Relaxed surfaces of TiNb4In (Cmmm)

Miller indices refer to the conventional cell with roughly a = 4.6 Å, b = 13.7 Å, c = 3.4 Å. A slab's termination, or an adsorbate's site, needn't be the most stable one. Unless it was free, the lattice is the bulk crystal's, which may come from another functional.

A (131) slab (5 In, 20 Nb and 5 Ti atoms), relaxed in PBEsol:
30
Lattice="5.6921 0 0 0.1908 7.9714 0 0 0 24.2656" pbc="T T F"
In 1.046 6.527 7.133
Nb 4.751 1.129 7.516
Nb 5.683 3.682 7.54
Ti 3.886 6.571 7.539
Nb 1.906 1.307 7.645
Nb 2.81 3.854 7.606
Ti 1.831 5.173 9.691
Nb 3.701 2.427 9.782
Nb 0.842 2.553 9.834
In 4.692 5.158 9.818
Nb 2.889 7.767 9.768
Nb 5.735 7.868 9.808
Nb 1.648 1.015 12.057
In 2.655 3.78 12.133
Ti 5.501 3.78 12.133
Nb 0.807 6.389 12.072
Nb 4.504 1.17 12.194
Nb 3.663 6.544 12.209
In 0.619 2.402 14.448
Nb 4.469 5.006 14.432
Nb 1.609 5.133 14.484
Nb 5.459 7.663 14.457
Nb 2.612 7.764 14.497
Ti 3.479 2.386 14.574
Nb 3.405 6.252 16.62
Ti 1.424 0.988 16.726
Nb 2.501 3.705 16.66
Nb 5.32 3.877 16.726
Nb 0.559 6.43 16.75
In 4.265 1.033 17.133

A (010) slab (2 In, 8 Nb and 2 Ti atoms), relaxed in PBEsol with the first 4 atoms held:
12
Lattice="3.3947 0 0 0 4.569 0 0 0 26.2537" pbc="T T F"
In 1.697 0 12.02
Ti 0 2.285 12.02
Nb 1.697 2.285 14.234
Nb 0 0 14.426
Nb 1.697 0 7.489
Nb 0 2.285 7.591
Nb 0 0 9.635
Nb 1.697 2.285 9.782
Nb 0 2.285 16.448
Nb 1.697 0 16.668
Ti 0 0 18.759
In 1.697 2.285 18.931

A (100) slab (5 In, 20 Nb and 5 Ti atoms), relaxed in PBEsol:
30
Lattice="3.3947 0 0 0 13.6874 0 0 0 23.9181" pbc="T T F"
In 1.697 6.844 7.271
Ti 0 0 7.366
Nb 1.697 2.236 7.474
Nb 0 4.354 7.501
Nb 0 9.333 7.501
Nb 1.697 11.452 7.474
Ti 0 6.844 9.629
In 1.697 0 9.663
Nb 0 2.349 9.698
Nb 1.697 4.602 9.652
Nb 1.697 9.085 9.652
Nb 0 11.338 9.698
Ti 0 0 11.959
Nb 1.697 2.211 11.959
Nb 0 4.446 11.959
In 1.697 6.844 11.959
Nb 0 9.241 11.959
Nb 1.697 11.476 11.959
Nb 0 2.349 14.22
Nb 0 11.338 14.22
In 1.697 0 14.255
Nb 1.697 4.602 14.266
Ti 0 6.844 14.289
Nb 1.697 9.085 14.266
Nb 1.697 2.236 16.444
Nb 0 4.354 16.417
Nb 0 9.333 16.417
Nb 1.697 11.452 16.444
Ti 0 0 16.552
In 1.697 6.844 16.647

A (111) slab (5 In, 20 Nb and 5 Ti atoms), relaxed in PBEsol:
30
Lattice="5.6921 0 0 -1.8338 6.978 0 0 0 27.278" pbc="T T F"
Nb 4.662 1.863 7.693
Nb 2.009 2.12 7.662
In -0.881 6.407 8.057
Ti 1.936 6.448 8.275
Nb 3.699 3.87 9.19
Nb 0.883 3.991 9.216
Nb 2.706 1.357 10.095
Nb -0.136 1.483 10.103
Ti -0.187 5.841 10.894
In 2.659 5.904 10.969
Nb 1.667 3.297 11.862
Nb 4.507 3.471 11.88
Nb 0.649 0.824 12.727
Nb 3.498 1.023 12.769
In 0.631 5.382 13.639
Ti 3.477 5.382 13.639
Nb -0.403 2.763 14.509
Nb 2.446 2.961 14.551
Nb 4.28 0.315 15.398
Nb 1.428 0.489 15.416
In 4.295 4.86 16.309
Ti 1.448 4.923 16.384
Nb 3.231 2.303 17.175
Nb 0.389 2.429 17.183
Nb 0.378 6.773 18.062
Nb 3.254 6.894 18.088
Ti -0.674 4.315 19.003
In 2.142 4.357 19.221
Nb 1.086 1.666 19.616
Nb 4.125 1.922 19.585

A (171) slab (7 In, 28 Nb and 7 Ti atoms), relaxed in PBEsol:
42
Lattice="5.6921 0 0 -1.4521 11.7386 0 0 0 25.4808" pbc="T T F"
Nb 4.699 0.077 7.64
Nb 1.774 0.182 7.743
In 2.84 7.354 7.921
Ti -0.04 7.4 8.088
Nb -0.031 2.405 8.45
Nb 2.762 2.49 8.567
Nb 1.195 9.694 9.054
Nb 4.095 9.756 9.129
In 1.048 5.063 9.315
Ti 3.888 5.083 9.507
Nb 3.693 0.366 10.086
Nb 0.83 0.453 10.206
Nb -0.846 7.482 10.567
Nb 1.962 7.575 10.736
Ti 1.88 2.938 11.071
In 4.736 2.895 11.118
Nb 0.177 9.88 11.68
Nb 3.015 9.986 11.776
Nb 2.864 5.288 12.118
Nb 0.025 5.393 12.292
In 2.655 0.669 12.74
Ti 5.501 0.669 12.74
Nb 3.833 7.684 13.188
Nb 0.994 7.789 13.363
Nb 0.843 3.09 13.705
Nb 3.682 3.197 13.801
Ti 1.978 10.139 14.41
In -0.878 10.182 14.363
Nb 1.896 5.502 14.745
Nb 4.704 5.595 14.914
Nb 4.48 0.885 15.275
Nb 1.618 0.972 15.395
Ti -0.03 7.993 15.974
In 2.81 8.013 16.166
Nb -0.236 3.32 16.352
Nb 2.664 3.383 16.427
Nb 1.097 10.586 16.914
Nb 3.889 10.672 17.03
Ti 3.898 5.677 17.393
In 1.018 5.723 17.56
Nb 3.536 1.156 17.738
Nb 0.611 1.261 17.841

A (130) slab (10 In, 40 Nb and 10 Ti atoms), relaxed in PBEsol:
60
Lattice="3.3947 0 0 0 19.3708 0 0 0 30.9223" pbc="T T F"
Ti 0 19.05 7.549
Nb 0 6.476 7.685
Nb 0 16.112 7.67
In 1.697 1.624 8.868
In 1.697 11.376 8.888
Nb 1.697 4.951 8.991
Nb 1.697 8.111 8.98
Nb 1.697 14.59 9.005
Nb 1.697 17.78 9.094
Ti 0 3.25 10.512
Ti 0 13.017 10.536
Nb 0 6.523 10.616
Nb 0 9.642 10.597
Nb 0 16.252 10.652
Nb 0 19.358 10.774
Nb 1.697 11.373 12.107
Nb 1.697 1.689 12.173
In 1.697 4.803 12.222
Nb 1.697 8.044 12.227
In 1.697 14.531 12.278
Nb 1.697 17.741 12.366
Nb 0 9.778 13.667
Nb 0 0.079 13.796
Ti 0 6.436 13.829
Nb 0 3.137 13.92
Nb 0 12.829 13.926
Ti 0 16.138 13.92
Nb 1.697 4.896 15.418
In 1.697 8.095 15.39
Nb 1.697 11.273 15.449
Nb 1.697 1.584 15.504
Nb 1.697 14.578 15.474
In 1.697 17.756 15.533
Nb 0 3.343 17.002
Ti 0 9.713 17.002
Nb 0 13.022 16.996
Ti 0 0.044 17.093
Nb 0 6.401 17.126
Nb 0 16.073 17.255
Nb 1.697 8.11 18.556
In 1.697 11.32 18.644
In 1.697 1.677 18.7
Nb 1.697 4.792 18.75
Nb 1.697 17.807 18.696
Nb 1.697 14.478 18.815
Nb 0 6.493 20.149
Nb 0 9.599 20.27
Nb 0 16.209 20.326
Nb 0 19.328 20.306
Ti 0 3.23 20.41
Ti 0 12.834 20.387
Nb 1.697 8.071 21.828
Nb 1.697 1.529 21.931
Nb 1.697 11.261 21.918
Nb 1.697 17.74 21.942
In 1.697 14.475 22.034
In 1.697 4.856 22.054
Nb 0 0.005 23.237
Nb 0 9.739 23.253
Ti 0 6.801 23.374

A (121) slab (9 In, 36 Nb and 9 Ti atoms), relaxed in PBEsol:
54
Lattice="5.6921 0 0 -1.6429 14.7325 0 0 0 25.8004" pbc="T T F"
In -0.842 13.643 7.625
Nb 4.612 1.408 7.715
Nb 1.966 1.637 7.726
Ti 1.98 13.672 7.92
Nb 3.853 10.868 8.384
Nb 0.978 11.044 8.423
In 4.834 5.8 8.709
Nb 2.95 8.363 8.726
Nb 0.111 8.563 8.829
Ti 1.984 5.885 9.13
Nb 3.664 3.149 9.53
Nb 0.859 3.253 9.548
Nb 2.671 0.509 10
Nb 5.52 0.64 10.014
Ti -0.008 12.649 10.306
In 2.853 12.692 10.4
Nb 1.878 9.988 10.802
Nb -0.984 10.111 10.822
Nb 0.901 7.392 11.173
Nb 3.753 7.483 11.185
Ti -0.173 4.833 11.45
In 2.676 4.813 11.688
Nb 1.646 2.114 12.042
Nb 4.488 2.308 12.134
Nb -1.038 14.277 12.451
Nb 1.827 14.451 12.551
In 0.821 11.708 12.9
Ti 3.668 11.708 12.9
Nb -0.184 8.966 13.25
Nb 2.681 9.14 13.35
Nb 4.49 6.376 13.666
Nb 1.64 6.57 13.758
In 0.61 3.871 14.112
Ti 3.459 3.852 14.351
Nb 5.225 1.202 14.615
Nb 2.385 1.292 14.628
Nb 2.627 13.306 14.978
Nb -0.235 13.429 14.999
In 4.482 10.724 15.401
Ti 1.651 10.768 15.494
Nb 3.458 8.044 15.787
Nb 0.615 8.175 15.8
Nb 2.427 5.432 16.253
Nb -0.378 5.536 16.271
Ti 1.302 2.8 16.67
Nb 3.175 0.122 16.971
Nb 0.335 0.322 17.074
In 4.144 2.885 17.091
Nb 0.665 12.373 17.378
Nb 3.482 12.549 17.416
Ti -0.337 9.745 17.881
Nb 1.32 7.047 18.074
Nb 4.366 7.276 18.085
In 2.485 9.774 18.175

A (241) slab (14 In, 56 Nb and 14 Ti atoms), relaxed in PBEsol:
84
Lattice="8.1837 0 0 3.0818 15.6467 0 0 0 26.3858" pbc="T T F"
In 8.323 1.512 7.468
Nb 8.401 6.766 8.016
Nb 9.914 14.622 7.972
Nb 7.111 4.383 8.212
Nb 8.615 12.3 8.193
Ti 5.676 1.911 8.325
Ti 7.304 9.658 8.366
Nb 7.341 15.207 8.544
In 2.858 2.39 8.65
Nb 5.812 7.372 8.555
In 4.453 10.179 8.649
Nb 4.496 4.971 8.839
Nb 6.043 12.763 8.817
Nb 3.075 7.657 9.413
Nb 4.653 15.429 9.417
Nb 3.248 13.044 9.549
Nb 1.711 5.256 9.572
Ti 10.012 10.591 9.822
Ti 8.477 2.871 9.957
Nb 7.021 0.379 10.188
Nb 8.562 8.194 10.203
Nb 7.178 5.762 10.501
Nb 8.714 13.576 10.483
In 7.329 11.056 10.748
In 5.772 3.244 10.757
Nb 4.302 0.767 10.985
Nb 5.849 8.575 11.009
Ti 3.05 3.691 11.34
Nb 4.485 6.111 11.269
Ti 4.588 11.497 11.305
Nb 6.034 13.92 11.253
Nb 3.204 9.124 11.749
Nb 1.67 1.296 11.761
Nb 1.807 6.733 12.043
Nb 3.336 14.549 12.021
In 10.165 11.976 12.418
In 8.628 4.181 12.492
Nb 7.169 1.604 12.738
Nb 8.712 9.434 12.742
Nb 7.313 7.007 13.008
Nb 8.851 14.83 12.985
Ti 5.9 4.593 13.199
Ti 7.437 12.414 13.186
Nb 4.486 2.176 13.401
Nb 6.024 10 13.378
Nb 4.626 7.573 13.644
Nb 6.169 15.402 13.647
In 4.709 12.825 13.893
In 3.173 5.03 13.968
Nb 3.347 10.273 14.343
Nb 1.818 2.458 14.365
Nb 0.402 0.064 14.625
Nb 1.95 7.883 14.637
Ti 10.288 13.316 15.046
Nb 7.304 3.086 15.133
Ti 8.749 5.51 15.081
Nb 8.853 10.896 15.117
Nb 5.953 0.593 15.4
Nb 7.489 8.432 15.377
In 6.008 5.951 15.638
In 7.565 13.763 15.629
Nb 4.623 3.431 15.903
Nb 6.159 11.245 15.885
Nb 3.235 0.981 16.198
Nb 4.775 8.813 16.182
Ti 4.86 14.136 16.429
Ti 3.325 6.416 16.564
Nb 1.905 3.962 16.837
Nb 3.442 11.751 16.814
Nb 0.5 1.578 16.969
Nb 2.078 9.35 16.973
Nb 8.842 12.035 17.547
Nb 7.294 4.244 17.569
In 8.885 6.828 17.737
In 10.479 14.617 17.736
Nb 5.997 1.8 17.842
Nb 7.526 9.634 17.83
Ti 6.033 7.348 18.02
Ti 7.662 15.096 18.061
Nb 4.722 4.706 18.192
Nb 6.226 12.624 18.174
Nb 3.424 2.385 18.414
Nb 4.937 10.24 18.37
In 5.015 15.495 18.918

A (130) slab (5 In, 20 Nb and 5 Ti atoms), relaxed in PBEsol with the first 15 atoms held:
30
Lattice="3.3947 0 0 0 9.6854 0 0 0 30.8341" pbc="T T F"
Nb 1.697 1.669 12.185
In 1.697 4.85 12.233
Nb 1.697 8.03 12.281
Nb 0 0.097 13.759
Ti 0 6.466 13.847
Nb 0 3.15 13.935
Nb 1.697 4.902 15.413
Nb 1.697 1.578 15.509
In 1.697 8.083 15.461
Nb 0 3.331 16.987
Ti 0 0.014 17.075
Nb 0 6.383 17.164
Nb 1.697 8.135 18.642
In 1.697 1.631 18.69
Nb 1.697 4.811 18.737
Ti 0 9.36 7.513
Nb 0 6.389 7.621
In 1.697 1.614 8.862
Nb 1.697 4.856 8.967
Nb 1.697 8.068 9.031
Ti 0 3.258 10.518
Nb 0 6.523 10.576
Nb 0 9.644 10.739
Ti 0 3.2 20.343
Nb 0 6.531 20.258
Nb 0 9.631 20.293
Nb 1.697 1.521 21.922
Nb 1.697 8.056 21.908
In 1.697 4.813 21.977
Nb 0 9.676 23.223

A (120) slab (6 In, 24 Nb and 6 Ti atoms), relaxed in PBEsol:
36
Lattice="3.3947 0 0 0 16.4575 0 0 0 25.6217" pbc="T T F"
Nb 0 6.247 7.648
Nb 1.697 14.696 7.616
In 1.697 1.426 8.01
Ti 0 9.194 8.082
Nb 1.697 4.504 8.67
Nb 0 12.89 8.666
Nb 0 15.837 9.32
Nb 1.697 7.603 9.357
In 1.697 10.744 9.808
Ti 0 2.691 9.937
Nb 0 5.785 10.594
Nb 1.697 13.906 10.578
Nb 1.697 0.746 11.203
Nb 0 8.804 11.316
Ti 0 11.961 11.82
In 1.697 3.815 11.948
Nb 0 15.313 12.439
Nb 1.697 6.919 12.577
Nb 1.697 10.189 13.044
Nb 0 1.795 13.182
In 1.697 13.293 13.673
Ti 0 5.147 13.802
Nb 0 8.304 14.306
Nb 1.697 16.362 14.418
Nb 1.697 3.202 15.044
Nb 0 11.323 15.028
Ti 0 14.417 15.685
In 1.697 6.364 15.814
Nb 0 1.271 16.301
Nb 1.697 9.505 16.264
Nb 0 4.218 16.956
Nb 1.697 12.604 16.951
Ti 0 7.914 17.54
In 1.697 15.683 17.612
Nb 1.697 2.412 18.006
Nb 0 10.861 17.973

A (191) slab (8 In, 32 Nb and 8 Ti atoms), relaxed in PBEsol with the first 18 atoms held:
48
Lattice="5.6921 0 0 0.5725 14.0427 0 0 0 25.522" pbc="T T F"
Nb 2.215 11.447 11.324
Ti 1.834 2.146 11.433
In 4.68 2.146 11.433
Nb 4.871 6.794 11.374
Nb 2.025 6.887 11.542
Nb 5.061 11.54 11.492
Nb 2.846 4.414 12.702
Nb 5.883 9.067 12.652
Nb 3.037 9.161 12.82
In 3.228 13.809 12.761
Ti 6.074 13.809 12.761
Nb 5.692 4.508 12.87
Nb 0.821 2.035 14.03
Nb 3.858 6.688 13.98
Nb 1.012 6.781 14.148
In 1.203 11.429 14.089
Ti 4.049 11.429 14.089
Nb 3.668 2.128 14.198
In 4.869 9.359 7.395
Ti 2.003 9.304 7.595
Nb 5.248 13.865 7.612
Nb 2.328 13.964 7.72
Nb 5.633 2.026 8.719
In 3.019 6.868 8.69
Nb 3.214 11.576 8.743
Ti 5.857 7.014 8.821
Nb 6.113 11.628 8.844
Nb 2.737 2.085 8.855
In 1.046 4.524 9.956
Ti 3.881 4.518 10.103
Nb 1.178 9.182 10.051
Nb 4.24 13.825 10.074
Nb 4.003 9.261 10.231
Nb 1.383 13.902 10.197
Nb 5.058 13.751 15.315
Nb 1.806 4.311 15.358
Ti 1.968 9.035 15.42
Nb 2.198 13.79 15.422
Nb 4.709 4.358 15.453
In 4.808 9.054 15.613
Nb 5.52 1.99 16.648
Ti 5.88 6.561 16.607
Nb 2.682 2.006 16.744
Nb 3.105 11.546 16.65
In 2.995 6.619 16.782
Nb 5.895 11.598 16.786
Nb 4.093 13.755 17.788
Nb 1.187 13.84 17.883

A (152) slab (16 In, 64 Nb and 16 Ti atoms), relaxed in PBEsol:
96
Lattice="9.7483 0 0 -1.9187 15.8315 0 0 0 25.7851" pbc="T T F"
Ti 7.314 13.439 7.555
In 2.663 0.478 7.934
Nb 0.788 2.968 7.946
In 1.74 8.39 7.936
Nb -0.241 10.863 7.887
Nb 1.205 5.471 8.069
Nb 0.273 13.428 8.076
Nb 3.32 3.406 8.403
Nb 2.338 11.305 8.368
Nb 3.847 6.035 8.602
Nb 2.908 13.966 8.594
Ti 5.42 0.771 8.833
Ti 4.461 8.671 8.829
In 8.217 1.198 9.128
Nb 6.016 3.566 9.117
In 7.23 9.084 9.116
Nb 5.069 11.494 9.063
Nb 6.52 6.226 9.331
Nb 5.563 14.189 9.356
Nb 8.78 4.148 9.663
Nb 7.807 11.97 9.685
Nb -0.423 6.831 9.845
Nb -1.385 14.75 9.817
Ti 1.147 1.702 10.108
Ti 0.17 9.567 10.062
Nb 1.759 4.38 10.492
Nb 0.798 12.285 10.453
Nb 2.312 7.074 10.616
Nb 1.382 15.015 10.63
In 2.913 9.915 10.813
In 3.891 2.014 10.851
Nb 4.488 4.856 11.074
Nb 3.52 12.755 11.064
Nb 5.062 7.577 11.271
Nb 4.106 15.519 11.28
Ti 6.674 2.389 11.426
Ti 5.699 10.277 11.392
Nb 7.214 5.107 11.779
Nb 6.252 13.014 11.79
Nb 7.807 7.839 11.961
Nb 6.848 15.78 11.988
In 9.344 2.836 12.206
In 8.395 10.723 12.208
Nb 0.214 5.682 12.416
Nb -0.75 13.61 12.391
Nb 1.763 0.479 12.589
Nb 0.813 8.392 12.587
Ti 2.361 3.196 12.908
Ti 1.408 11.116 12.877
Nb 2.956 5.92 13.198
Nb 2.007 13.833 13.196
Nb 4.519 0.703 13.394
Nb 3.555 8.63 13.369
In 5.123 3.59 13.577
In 4.174 11.476 13.579
Nb 5.71 6.473 13.824
Nb 4.751 14.364 13.797
Nb 7.265 1.298 13.995
Nb 6.304 9.205 14.006
Ti 7.819 4.036 14.393
Ti 6.843 11.923 14.359
Nb 8.455 6.735 14.514
Nb 7.493 14.625 14.505
Nb 0.249 1.557 14.721
Nb -0.718 9.456 14.711
In -0.121 12.298 14.935
In 0.856 4.398 14.972
Nb 1.457 7.238 15.169
Nb 0.469 15.128 15.155
Nb 2.972 2.027 15.332
Nb 2.01 9.932 15.293
Ti 3.6 4.745 15.723
Ti 2.623 12.611 15.677
Nb 4.192 7.481 15.94
Nb 3.235 15.394 15.968
Nb 5.711 2.342 16.1
Nb 4.738 10.164 16.122
Nb 7.955 0.124 16.429
Nb 6.998 8.087 16.454
Nb 8.449 2.818 16.722
In 6.288 5.229 16.669
Nb 7.502 10.746 16.668
In 5.3 13.114 16.657
Ti 9.056 5.642 16.956
Ti 8.098 13.541 16.952
Nb 0.861 0.347 17.191
Nb -0.077 8.277 17.183
Nb 1.432 3.007 17.417
Nb 0.45 10.906 17.382
Nb 3.496 0.884 17.709
Nb 2.565 8.841 17.716
In 2.03 5.923 17.849
Nb 2.981 11.344 17.839
Nb 4.01 3.449 17.898
In 1.106 13.835 17.851
Ti 6.203 0.873 18.23
